Relaxed surfaces of WB (I41/amd)

Miller indices refer to the conventional cell with roughly a = 3.1 Å, c = 16.9 Å. A slab's termination, or an adsorbate's site, needn't be the most stable one. Unless it was free, the lattice is the bulk crystal's, which may come from another functional.

A (110) slab (20 B and 20 W atoms), relaxed in r2SCAN:
40
Lattice="4.4255 0 0 -2.2128 8.4454 0 0 0 24.6974" pbc="T T F"
B 1.684 0.602 7.373
B -0.578 3.621 7.373
W 3.87 1.261 7.564
W 1.662 2.962 7.564
B 2.804 4.924 7.963
B 0.515 7.744 7.963
W 0.57 5.41 8.489
W -1.677 7.258 8.489
B 3.871 0.533 9.64
W 1.682 1.252 9.641
W -0.576 2.97 9.641
B 1.661 3.69 9.64
B 0.553 4.768 10.638
B -1.66 7.9 10.638
W 2.772 5.436 10.665
W 0.547 7.232 10.665
B 1.66 0.528 11.831
W 3.878 1.232 11.825
W 1.653 2.991 11.825
B -0.554 3.694 11.831
B 2.766 4.751 12.866
W 0.559 5.454 12.873
W -1.666 7.214 12.873
B 0.553 7.917 12.866
W 1.666 1.213 14.032
W -0.559 3.009 14.032
B 3.872 0.545 14.06
B 1.659 3.677 14.06
B 0.552 4.756 15.058
W 2.789 5.475 15.056
W 0.531 7.193 15.056
B -1.658 7.912 15.058
W 3.889 1.187 16.208
W 1.643 3.036 16.208
B 1.697 0.702 16.734
B -0.591 3.521 16.734
W 0.551 5.484 17.133
W -1.657 7.184 17.133
B 2.791 4.825 17.324
B 0.529 7.844 17.324
